Relaxed crystal structures

AlHf3N5 (P63/mmc), relaxed in r2SCAN:
{"group": "P6_3/mmc", "cell": {"a": 7.283, "c": 4.565}, "sites": [["Al", "2c", "1/3", "2/3", 0.25], ["Hf", "6h", 0.8429, 0.6858, 0.25], ["N", "2a", 0, 0, 0], ["N", "2d", "1/3", "2/3", 0.75], ["N", "6h", 0.1885, 0.377, 0.25]]}

AlHf3N5 (Cmcm), relaxed in r2SCAN:
{"group": "Cmcm", "cell": {"a": 3.054, "b": 10.057, "c": 13.009}, "sites": [["Al", "4a", 0, 0, 0], ["Hf", "8f", 0, 0.2639, 0.1094], ["Hf", "4c", 0, 0.5175, 0.25], ["N", "4c", 0, 0.1652, 0.25], ["N", "8f", 0, 0.3687, 0.5474], ["N", "8f", 0, 0.0882, 0.6435]]}

AlHf3N5 (Pm), relaxed in r2SCAN:
{"group": "Pm", "cell": {"a": 5.546, "b": 3.195, "c": 12.832, "beta": 86.73}, "sites": [["N", "1a", 0, 0, 0], ["N", "1b", 0.5273, 0.5, -0.0034], ["Hf", "1b", 0.1773, 0.5, 0.0736], ["Hf", "1a", 0.6615, 0, 0.0912], ["N", "1a", 0.309, 0, 0.1708], ["N", "1b", 0.8523, 0.5, 0.1899], ["Hf", "1a", 0.0144, 0, 0.2822], ["N", "1b", 0.1674, 0.5, 0.3852], ["N", "1a", 0.731, 0, 0.4125], ["Hf", "1a", 0.3713, 0, 0.4664], ["Hf", "1b", 0.8438, 0.5, 0.5024], ["N", "1a", 0.0531, 0, 0.593], ["N", "1b", 0.4848, 0.5, 0.5649], ["Hf", "1b", 0.2077, 0.5, 0.6813], ["N", "1a", 0.3573, 0, 0.795], ["N", "1b", 0.8885, 0.5, 0.8047], ["Al", "1a", 0.0148, 0, 0.86], ["Al", "1b", 0.5543, 0.5, 0.8493]]}

AlHf3N5 (Cm), relaxed in r2SCAN:
{"group": "Cm", "cell": {"a": 10.486, "b": 3.124, "c": 7.741, "beta": 120.74}, "sites": [["N", "2a", 0.795, 0, 0.71], ["Hf", "2a", 0.5749, 0, 0.393], ["N", "2a", 0.3719, 0, 0.1256], ["Al", "2a", 0.2219, 0, 0.8376], ["N", "2a", -0.0146, 0, 0.5031], ["Hf", "2a", 0.7641, 0, 0.1847], ["N", "2a", 0.6228, 0, 0.8778], ["Hf", "2a", 0.4061, 0, 0.6479], ["N", "2a", 0.1894, 0, 0.3254]]}

AlHf3N5 (R-3m), relaxed in r2SCAN:
{"group": "R-3m", "cell": {"a": 6.294, "c": 76.445}, "sites": [["Hf", "9e", 0.5, 0, 0], ["Hf", "6c", 0, 0, 0.6986], ["Hf", "18h", 0.5034, 0.4966, 0.3976], ["Hf", "18h", 0.4995, 0.5005, 0.0996], ["Hf", "18h", 0.4952, 0.5048, 0.8015], ["Hf", "3b", 0, 0, 0.5], ["Al", "6c", 0, 0, 0.0234], ["Al", "6c", 0, 0, 0.3746], ["Al", "6c", 0, 0, 0.8238], ["Al", "6c", 0, 0, 0.1001], ["N", "6c", 0, 0, 0.3495], ["N", "18h", 0.4944, 0.5056, 0.3501], ["N", "6c", 0, 0, 0.0504], ["N", "18h", 0.5035, 0.4965, 0.0512], ["N", "6c", 0, 0, 0.7504], ["N", "18h", 0.4892, 0.5108, 0.7519], ["N", "6c", 0, 0, 0.4499], ["N", "18h", 0.5105, 0.4895, 0.449], ["N", "6c", 0, 0, 0.1498], ["N", "18h", 0.4945, 0.5055, 0.1494]]}

AlHf3N5 (Pm), relaxed in r2SCAN:
{"group": "Pm", "cell": {"a": 5.57, "b": 3.186, "c": 50.987, "beta": 90.16}, "sites": [["N", "1a", 0, 0, 0], ["N", "1b", 0.5306, 0.5, 0.0012], ["Hf", "1b", 0.1862, 0.5, 0.0186], ["Hf", "1a", 0.6749, 0, 0.0242], ["N", "1a", 0.3322, 0, 0.0435], ["N", "1b", 0.8821, 0.5, 0.0483], ["Hf", "1a", 0.0553, 0, 0.0722], ["N", "1b", 0.2221, 0.5, 0.0973], ["N", "1a", 0.79, 0, 0.1041], ["Hf", "1a", 0.4405, 0, 0.1181], ["Hf", "1b", 0.9172, 0.5, 0.1272], ["N", "1b", 0.5661, 0.5, 0.1424], ["N", "1a", 0.1333, 0, 0.1497], ["Hf", "1b", 0.3054, 0.5, 0.1727], ["N", "1a", 0.4783, 0, 0.1978], ["N", "1b", 0.0427, 0.5, 0.2046], ["Hf", "1b", 0.6925, 0.5, 0.2188], ["Hf", "1a", 0.1697, 0, 0.2279], ["N", "1a", 0.8205, 0, 0.2431], ["N", "1b", 0.3868, 0.5, 0.2502], ["Hf", "1a", 0.5592, 0, 0.2733], ["N", "1b", 0.7314, 0.5, 0.2984], ["N", "1a", 0.2959, 0, 0.3052], ["Hf", "1a", 0.9459, 0, 0.3194], ["Hf", "1b", 0.423, 0.5, 0.3285], ["N", "1b", 0.0737, 0.5, 0.3437], ["N", "1a", 0.64, 0, 0.3508], ["Hf", "1b", 0.8124, 0.5, 0.3739], ["N", "1a", 0.9846, 0, 0.399], ["N", "1b", 0.5491, 0.5, 0.4058], ["Hf", "1b", 0.1991, 0.5, 0.42], ["Hf", "1a", 0.6762, 0, 0.4291], ["N", "1a", 0.3269, 0, 0.4443], ["N", "1b", 0.8932, 0.5, 0.4514], ["Hf", "1a", 0.0656, 0, 0.4745], ["N", "1b", 0.2378, 0.5, 0.4996], ["N", "1a", 0.8023, 0, 0.5064], ["Hf", "1a", 0.4522, 0, 0.5206], ["Hf", "1b", 0.9294, 0.5, 0.5297], ["N", "1b", 0.5801, 0.5, 0.5449], ["N", "1a", 0.1464, 0, 0.552], ["Hf", "1b", 0.3186, 0.5, 0.5751], ["N", "1a", 0.4912, 0, 0.6003], ["N", "1b", 0.0554, 0.5, 0.607], ["Hf", "1b", 0.7058, 0.5, 0.6211], ["Hf", "1a", 0.1831, 0, 0.6303], ["N", "1a", 0.8337, 0, 0.6456], ["N", "1b", 0.3993, 0.5, 0.6525], ["Hf", "1a", 0.5715, 0, 0.6755], ["N", "1b", 0.7461, 0.5, 0.701], ["N", "1a", 0.3077, 0, 0.7074], ["Hf", "1a", 0.9595, 0, 0.7211], ["Hf", "1b", 0.4389, 0.5, 0.7308], ["N", "1b", 0.0898, 0.5, 0.7465], ["N", "1a", 0.6549, 0, 0.7528], ["Hf", "1b", 0.8279, 0.5, 0.7749], ["N", "1a", 0.9957, 0, 0.8038], ["N", "1b", 0.5303, 0.5, 0.8077], ["Al", "1a", 0.6709, 0, 0.8207], ["Al", "1b", 0.1971, 0.5, 0.8166], ["N", "1a", 0.6849, 0, 0.8567], ["N", "1b", 0.1833, 0.5, 0.8539], ["Al", "1a", 1.0189, 0, 0.8669], ["Al", "1b", 0.515, 0.5, 0.8674], ["N", "1a", 1.0196, 0, 0.9037], ["N", "1b", 0.5147, 0.5, 0.9039], ["Al", "1a", 0.684, 0, 0.9154], ["Al", "1b", 0.1861, 0.5, 0.9161], ["N", "1a", 0.6852, 0, 0.952], ["N", "1b", 0.1877, 0.5, 0.9528], ["Al", "1a", 0.0146, 0, 0.9641], ["Al", "1b", 0.5241, 0.5, 0.9646]]}

AlHf3N5 (C2/m), relaxed in r2SCAN:
{"group": "C2/m", "cell": {"a": 10.567, "b": 3.193, "c": 13.434, "beta": 99.65}, "sites": [["Hf", "4i", 0.1146, 0, 0.2017], ["Hf", "4i", 0.8249, 0, 0.0939], ["Hf", "4i", 0.404, 0, 0.3225], ["N", "4i", 0.1904, 0, 0.0651], ["N", "4i", 0.469, 0, 0.1596], ["N", "4i", 0.7597, 0, 0.2481], ["N", "4i", 0.0357, 0, 0.3472], ["N", "4i", 0.3365, 0, 0.4606], ["Al", "4i", 0.1539, 0, 0.4644]]}

AlHf3N5 (P21/m), relaxed in r2SCAN:
{"group": "P2_1/m", "cell": {"a": 7.79, "b": 3.192, "c": 9.262, "beta": 103.92}, "sites": [["Al", "2e", 0.8635, 0.25, 0.9367], ["N", "2e", 0.0454, 0.25, 0.1257], ["N", "2e", 0.6257, 0.25, 0.9404], ["N", "2e", 0.4977, 0.25, 0.3731], ["N", "2e", 0.8676, 0.25, 0.56], ["N", "2e", 0.2462, 0.25, 0.7402], ["Hf", "2e", 0.9558, 0.25, 0.3212], ["Hf", "2e", 0.54, 0.25, 0.1565], ["Hf", "2e", 0.3364, 0.25, 0.5256]]}

AlHf3N5 (Pnma), relaxed in r2SCAN:
{"group": "Pnma", "cell": {"a": 8.656, "b": 3.202, "c": 16.148}, "sites": [["Al", "4c", 0.0063, 0.25, 0.9341], ["N", "4c", 0.8919, 0.25, 0.0402], ["N", "4c", 0.893, 0.25, 0.8374], ["N", "4c", 0.8593, 0.25, 0.2749], ["N", "4c", 0.3869, 0.25, 0.8522], ["N", "4c", 0.3782, 0.25, 0.0407], ["Hf", "4c", 0.6497, 0.25, 0.052], ["Hf", "4c", 0.6487, 0.25, 0.8587], ["Hf", "4c", 0.1043, 0.25, 0.249]]}

AlHf3N5 (C2/m), relaxed in r2SCAN:
{"group": "C2/m", "cell": {"a": 10.454, "b": 3.153, "c": 26.604, "beta": 101.25}, "sites": [["Al", "4i", 0.1689, 0, 0.0173], ["N", "4i", 0.3558, 0, 0.0213], ["N", "4i", 0.1091, 0, 0.0778], ["Hf", "4i", 0.4876, 0, 0.0924], ["N", "4i", 0.8826, 0, 0.1321], ["Hf", "4i", 0.2504, 0, 0.1506], ["N", "4i", 0.6238, 0, 0.171], ["Hf", "4i", 0.0192, 0, 0.214], ["N", "4i", 0.388, 0, 0.2239], ["N", "4i", 0.6651, 0, 0.2743], ["Hf", "4i", 0.3074, 0, 0.2896], ["N", "4i", 0.9543, 0, 0.3262], ["Hf", "4i", 0.601, 0, 0.3481], ["N", "4i", 0.2493, 0, 0.3707], ["Hf", "4i", 0.8945, 0, 0.4087], ["N", "4i", 0.5306, 0, 0.4216], ["N", "4i", 0.8358, 0, 0.4796], ["Al", "4i", 0.6515, 0, 0.4817]]}

AlHf3N5 (C2/m), relaxed in r2SCAN:
{"group": "C2/m", "cell": {"a": 10.56, "b": 3.193, "c": 26.878, "beta": 99.58}, "sites": [["Hf", "2a", 0, 0, 0], ["Hf", "4i", 0.2901, 0, 0.0561], ["Hf", "4i", 0.9396, 0, 0.1493], ["Hf", "4i", 0.229, 0, 0.2034], ["Hf", "4i", 0.5182, 0, 0.2637], ["Hf", "4i", 0.7111, 0, 0.4418], ["Hf", "2c", 0, 0, 0.5], ["Al", "4i", 0.2677, 0, 0.3348], ["Al", "4i", 0.9599, 0, 0.37], ["N", "4i", 0.6453, 0, 0.0224], ["N", "4i", 0.9234, 0, 0.0698], ["N", "4i", 0.3045, 0, 0.1351], ["N", "4i", 0.5832, 0, 0.1823], ["N", "4i", 0.8739, 0, 0.2265], ["N", "4i", 0.1499, 0, 0.2761], ["N", "4i", 0.4504, 0, 0.3327], ["N", "4i", 0.7773, 0, 0.3722], ["N", "4i", 0.0779, 0, 0.4288], ["N", "4i", 0.3546, 0, 0.4783]]}
